Relaxed structures: Fm-3m Ca(100) on Fm-3m CaSe(100)

9 cells of Ca(100) on 8 of CaSe(100), with [01-1] along [001]; the film is strained by +0.5% and +0.5% in the plane and −0.7% along its normal. The learned potential PET-MAD placed the film on the substrate, for up to three pairs of terminations. DFT then relaxed up to 6 Å on each side of the interface, with the rest of the substrate held and the rest of the film rigid, and the same atoms of each slab alone.

The strained slab of Fm-3m Ca(100) alone (Ca45), relaxed in r2SCAN+rVV10:
45
Lattice="8.3727 8.3727 0 -8.3727 8.3727 0 0 0 24" pbc="T T F"
Ca 1.319 2.235 6.6
Ca -1.472 5.025 6.6
Ca 4.11 5.025 6.6
Ca -4.263 7.816 6.6
Ca 1.319 7.816 6.6
Ca 6.901 7.816 6.6
Ca -1.472 10.607 6.6
Ca 4.11 10.607 6.6
Ca 1.319 13.398 6.6
Ca -1.476 2.236 9.262
Ca -4.267 5.027 9.262
Ca 1.315 5.027 9.262
Ca -7.058 7.818 9.262
Ca -1.476 7.818 9.262
Ca 4.105 7.818 9.262
Ca -4.267 10.609 9.262
Ca 1.314 10.609 9.262
Ca -1.476 13.399 9.262
Ca 1.313 2.239 12
Ca -1.478 5.03 12
Ca 4.104 5.03 12
Ca -4.269 7.821 12
Ca 1.313 7.821 12
Ca 6.895 7.821 12
Ca -1.478 10.612 12
Ca 4.104 10.612 12
Ca 1.313 13.403 12
Ca -1.477 2.236 14.738
Ca -4.268 5.027 14.738
Ca 1.314 5.027 14.738
Ca -7.059 7.818 14.738
Ca -1.477 7.818 14.738
Ca 4.105 7.818 14.738
Ca -4.268 10.609 14.738
Ca 1.314 10.609 14.738
Ca -1.477 13.4 14.738
Ca 1.319 2.235 17.4
Ca -1.472 5.026 17.4
Ca 4.11 5.026 17.4
Ca -4.263 7.816 17.4
Ca 1.319 7.816 17.4
Ca 6.901 7.816 17.4
Ca -1.472 10.607 17.4
Ca 4.11 10.607 17.4
Ca 1.319 13.398 17.4
